Relaxed structures from a DFT study of one Ru atom on free-standing monolayer 1H-MoS2 with two S vacancies, one in each face and as close as they can be, at 6% biaxial tension

They can include metastable forms and reference structures, such as a clean host or a free molecule. Learned potentials proposed many of the starting structures, and made any amorphous part.

A slab (Mo27RuS52, net moment 4 μB), relaxed in r2SCAN+rVV10:
80
Lattice="15.1323 8.7367 0 -15.1323 8.7367 0 0 0 17" pbc="T T F"
S -5.079 2.94 7.017
S 5.074 2.94 7.017
S -1.713 3.009 7.003
S 1.708 3.009 7.003
S -10.087 5.839 7.028
S -6.725 5.842 7.006
S 6.72 5.842 7.006
S 10.082 5.839 7.028
S -3.378 5.884 7.002
S -0.002 5.866 7.024
S 3.373 5.884 7.002
S -11.652 8.734 6.971
S -8.339 8.74 6.996
S 8.334 8.74 6.996
S 11.647 8.734 6.971
S -5.036 8.753 7.001
S -1.686 8.757 7.005
S 1.681 8.757 7.005
S 5.031 8.753 7.001
S -3.393 11.634 6.999
S -0.003 11.636 7.014
S 3.389 11.635 6.999
S -6.719 11.665 7.006
S 6.714 11.665 7.006
S -1.723 14.519 6.991
S 1.718 14.519 6.991
Mo -6.744 3.906 8.503
Mo -0.003 3.944 8.518
Mo 6.739 3.906 8.503
Mo -3.403 3.971 8.505
Mo 3.398 3.971 8.504
Mo -11.757 6.815 8.522
Mo -8.383 6.812 8.507
Mo -5.049 6.828 8.508
Mo -1.693 6.836 8.508
Mo 1.688 6.836 8.508
Mo 5.044 6.828 8.507
Mo 8.378 6.812 8.507
Mo 11.752 6.815 8.522
Mo -9.978 9.71 8.5
Mo -6.697 9.721 8.507
Mo -3.371 9.716 8.508
Mo -0.003 9.713 8.503
Mo 3.367 9.716 8.507
Mo 6.692 9.721 8.507
Mo 9.973 9.71 8.5
Mo -13.124 9.855 8.498
Mo 13.119 9.856 8.497
Mo -5.052 12.62 8.508
Mo -1.724 12.569 8.502
Mo 1.719 12.569 8.503
Mo 5.047 12.62 8.508
Mo -0.003 15.254 8.496
Ru -0.003 0.062 9.149
S -5.08 2.938 9.988
S 5.075 2.939 9.988
S -1.726 2.995 10.007
S 1.721 2.995 10.007
S -10.077 5.835 10
S -6.723 5.84 10.006
S 6.718 5.84 10.006
S 10.072 5.835 10
S -3.381 5.881 10.012
S -0.002 5.874 10.002
S 3.376 5.881 10.011
S -8.343 8.744 10.013
S 8.338 8.744 10.013
S -11.654 8.759 10.029
S -5.037 8.753 10.012
S -1.684 8.76 10.008
S 1.679 8.76 10.008
S 5.032 8.753 10.012
S 11.649 8.759 10.028
S -3.389 11.635 10.012
S -0.003 11.637 9.991
S 3.384 11.635 10.012
S -6.722 11.665 10.006
S 6.717 11.665 10.006
S -1.701 14.511 10.019
S 1.696 14.511 10.019

A slab (Mo27RuS52, net moment 4 μB), relaxed in r2SCAN+rVV10:
80
Lattice="15.1323 8.7367 0 -15.1323 8.7367 0 0 0 17" pbc="T T F"
S -5.073 2.928 7.017
S 5.068 2.935 7.019
S -1.716 2.978 6.992
S 1.723 3.027 6.972
S -10.069 5.812 7.027
S -6.724 5.825 7.008
S -0.002 5.83 7.03
S 6.727 5.833 7.008
S 10.082 5.822 7.03
S -3.379 5.866 7.002
S 3.383 5.893 6.998
S -11.687 8.722 7.003
S -8.365 8.727 7.004
S -5.053 8.728 7.004
S -1.689 8.729 7.008
S 1.682 8.74 7.008
S 5.047 8.747 7.004
S 8.363 8.728 7.002
S 11.695 8.732 6.992
S -6.729 11.646 7.008
S -3.412 11.595 6.998
S -0.009 11.615 7.019
S 3.392 11.616 7.004
S 6.725 11.646 7.008
S -1.761 14.466 6.972
S 1.735 14.495 7.003
Mo -1.94 1.12 8.499
Mo 1.958 1.19 8.497
Mo -6.737 3.889 8.506
Mo 0.008 3.895 8.523
Mo 6.737 3.894 8.505
Mo -3.404 3.953 8.505
Mo 3.404 3.988 8.501
Mo -11.734 6.773 8.52
Mo -8.384 6.792 8.511
Mo -5.051 6.806 8.51
Mo -1.695 6.809 8.51
Mo 1.692 6.818 8.509
Mo 5.054 6.824 8.509
Mo 8.388 6.799 8.51
Mo -10.01 9.705 8.506
Mo -6.713 9.702 8.51
Mo -3.384 9.683 8.509
Mo -0.005 9.69 8.505
Mo 3.373 9.698 8.51
Mo 6.712 9.707 8.51
Mo 10.007 9.707 8.505
Mo -1.752 12.53 8.501
Mo -5.06 12.597 8.509
Mo 1.722 12.552 8.506
Mo 5.058 12.6 8.511
Mo -0.051 15.18 8.497
Mo -3.37 15.517 8.523
Ru -15.097 8.715 9.146
S -5.071 2.927 9.993
S 5.066 2.937 9.989
S -1.733 2.963 10.02
S 1.743 3.011 10.028
S -10.063 5.809 10.005
S -6.722 5.822 10.011
S -0.001 5.839 10.002
S 6.725 5.83 10.008
S 10.074 5.816 10.002
S -3.38 5.861 10.015
S 3.385 5.886 10.015
S -11.694 8.741 10.008
S -8.368 8.731 10.014
S -5.052 8.729 10.014
S -1.688 8.733 10.008
S 1.68 8.742 10.008
S 5.046 8.746 10.014
S 8.366 8.732 10.015
S 11.7 8.755 10.02
S -6.731 11.646 10.009
S -3.406 11.597 10.015
S -0.011 11.616 9.989
S 3.386 11.616 10.014
S 6.728 11.646 10.011
S -1.737 14.457 10.028
S 1.715 14.491 10.008

A slab (Mo27RuS52, net moment 2 μB), relaxed in r2SCAN+rVV10:
80
Lattice="15.1323 8.7367 0 -15.1323 8.7367 0 0 0 17" pbc="T T F"
S -5.097 2.942 7.01
S 5.095 2.942 7.01
S -1.737 2.983 6.976
S 1.735 2.983 6.976
S -10.114 5.839 7.028
S -6.746 5.839 7.001
S -0.001 5.795 7.028
S 6.744 5.839 7.001
S 10.112 5.839 7.028
S -3.391 5.869 6.993
S 3.389 5.869 6.993
S -11.681 8.748 6.976
S -8.355 8.737 6.993
S -5.045 8.736 6.997
S -1.686 8.712 7.001
S 1.683 8.712 7.001
S 5.043 8.736 6.997
S 8.353 8.737 6.993
S 11.679 8.748 6.976
S -3.389 11.603 6.993
S -0.001 11.589 7.01
S 3.387 11.603 6.993
S -6.704 11.658 7.001
S 6.702 11.658 7.001
S -1.717 14.479 6.976
S 1.714 14.479 6.976
Mo -1.975 1.139 8.486
Mo 1.972 1.138 8.486
Mo -6.762 3.904 8.502
Mo -0.001 3.85 8.52
Mo 6.76 3.903 8.502
Mo -3.421 3.959 8.499
Mo 3.418 3.959 8.499
Mo -11.798 6.811 8.521
Mo -8.404 6.811 8.507
Mo -5.061 6.814 8.506
Mo -1.698 6.791 8.507
Mo 1.696 6.791 8.507
Mo 5.059 6.814 8.506
Mo 8.401 6.811 8.507
Mo 11.796 6.811 8.521
Mo -9.994 9.718 8.499
Mo -6.702 9.712 8.506
Mo -3.372 9.684 8.506
Mo -0.001 9.666 8.502
Mo 3.37 9.684 8.506
Mo 6.7 9.712 8.506
Mo 9.992 9.718 8.499
Mo -1.72 12.532 8.499
Mo 1.718 12.532 8.499
Mo -5.034 12.608 8.507
Mo 5.031 12.608 8.507
Mo -0.001 15.197 8.486
Ru -0.001 0.001 9.12
S -5.096 2.941 9.992
S 5.093 2.941 9.992
S -1.757 2.964 10.024
S 1.754 2.964 10.024
S -10.107 5.835 9.998
S -6.744 5.837 10.01
S -0.001 5.803 9.998
S 6.742 5.836 10.009
S 10.105 5.835 9.998
S -3.393 5.862 10.015
S 3.391 5.862 10.015
S -8.36 8.743 10.015
S -5.045 8.736 10.015
S -1.684 8.715 10.01
S 1.682 8.715 10.009
S 5.043 8.736 10.015
S 8.357 8.743 10.015
S -11.688 8.775 10.024
S 11.685 8.775 10.024
S -3.382 11.604 10.015
S -0.001 11.591 9.992
S 3.38 11.604 10.015
S -6.707 11.658 10.009
S 6.705 11.658 10.009
S -1.69 14.471 10.024
S 1.688 14.471 10.024
